Relaxed structures from a DFT study of the reaction CH3OH* → CH2OH* + H* on Ir(111) precovered with 13.6 F per nm²

They can include metastable forms and reference structures, such as a clean host or a free molecule. Learned potentials proposed many of the starting structures, and made any amorphous part.

A slab (F14Ir96), relaxed in rev-vdW-DF2 with the first 64 atoms held:
110
Lattice="10.9144 0 0 -5.4572 9.4522 0 0 0 27.5" pbc="T T F"
Ir 1.364 0.788 6
Ir 4.093 0.788 6
Ir 6.822 0.788 6
Ir 9.55 0.788 6
Ir 0 3.151 6
Ir 2.729 3.151 6
Ir 5.457 3.151 6
Ir 8.186 3.151 6
Ir -1.364 5.514 6
Ir 1.364 5.514 6
Ir 4.093 5.514 6
Ir 6.822 5.514 6
Ir -2.729 7.877 6
Ir 0 7.877 6
Ir 2.729 7.877 6
Ir 5.457 7.877 6
Ir 0 0 8.228
Ir 2.729 0 8.228
Ir 5.457 0 8.228
Ir 8.186 0 8.228
Ir -1.364 2.363 8.228
Ir 1.364 2.363 8.228
Ir 4.093 2.363 8.228
Ir 6.822 2.363 8.228
Ir -2.729 4.726 8.228
Ir 0 4.726 8.228
Ir 2.729 4.726 8.228
Ir 5.457 4.726 8.228
Ir -4.093 7.089 8.228
Ir -1.364 7.089 8.228
Ir 1.364 7.089 8.228
Ir 4.093 7.089 8.228
Ir 0 1.575 10.456
Ir 2.729 1.575 10.456
Ir 5.457 1.575 10.456
Ir 8.186 1.575 10.456
Ir -1.364 3.938 10.456
Ir 1.364 3.938 10.456
Ir 4.093 3.938 10.456
Ir 6.822 3.938 10.456
Ir -2.729 6.301 10.456
Ir 0 6.301 10.456
Ir 2.729 6.301 10.456
Ir 5.457 6.301 10.456
Ir -4.093 8.665 10.456
Ir -1.364 8.665 10.456
Ir 1.364 8.665 10.456
Ir 4.093 8.665 10.456
Ir 1.364 0.788 12.684
Ir 4.093 0.788 12.684
Ir 6.822 0.788 12.684
Ir 9.55 0.788 12.684
Ir 0 3.151 12.684
Ir 2.729 3.151 12.684
Ir 5.457 3.151 12.684
Ir 8.186 3.151 12.684
Ir -1.364 5.514 12.684
Ir 1.364 5.514 12.684
Ir 4.093 5.514 12.684
Ir 6.822 5.514 12.684
Ir -2.729 7.877 12.684
Ir 0 7.877 12.684
Ir 2.729 7.877 12.684
Ir 5.457 7.877 12.684
Ir 8.209 0.004 14.911
Ir -1.351 2.362 14.949
Ir 4.08 2.373 14.911
Ir 6.844 2.372 14.911
Ir -2.719 4.727 14.948
Ir 2.737 4.724 14.948
Ir 5.465 4.724 14.945
Ir -4.086 7.087 14.95
Ir -1.36 7.08 14.943
Ir 1.372 7.061 14.913
Ir 4.099 7.085 14.944
Ir -5.445 9.45 14.95
Ir -2.728 9.447 14.943
Ir -0.007 9.44 14.878
Ir 1.366 2.359 14.952
Ir 0.005 4.718 14.952
Ir 5.483 1.545 17.03
Ir 1.358 8.687 17.032
Ir 0.007 1.569 17.103
Ir 2.768 1.567 17.093
Ir 8.164 1.554 17.097
Ir -1.357 3.931 17.101
Ir 1.38 3.934 17.101
Ir 4.115 3.912 17.092
Ir 6.823 3.913 17.096
Ir -2.714 6.301 17.097
Ir 0.02 6.317 17.099
Ir 2.724 6.317 17.093
Ir 5.461 6.296 17.094
Ir -4.078 8.663 17.098
Ir -1.32 8.677 17.094
Ir 4.076 8.665 17.091
F 8.1 1.51 19.004
F 0.008 1.566 18.991
F 2.794 1.566 18.99
F -1.355 3.928 18.99
F 1.386 3.933 18.989
F 4.128 3.893 18.988
F 6.813 3.887 18.992
F -2.71 6.302 18.986
F 0.039 6.34 18.995
F 2.717 6.335 18.989
F 5.462 6.294 18.983
F -4.072 8.662 18.987
F -1.238 8.724 19.002
F 4.053 8.663 18.988
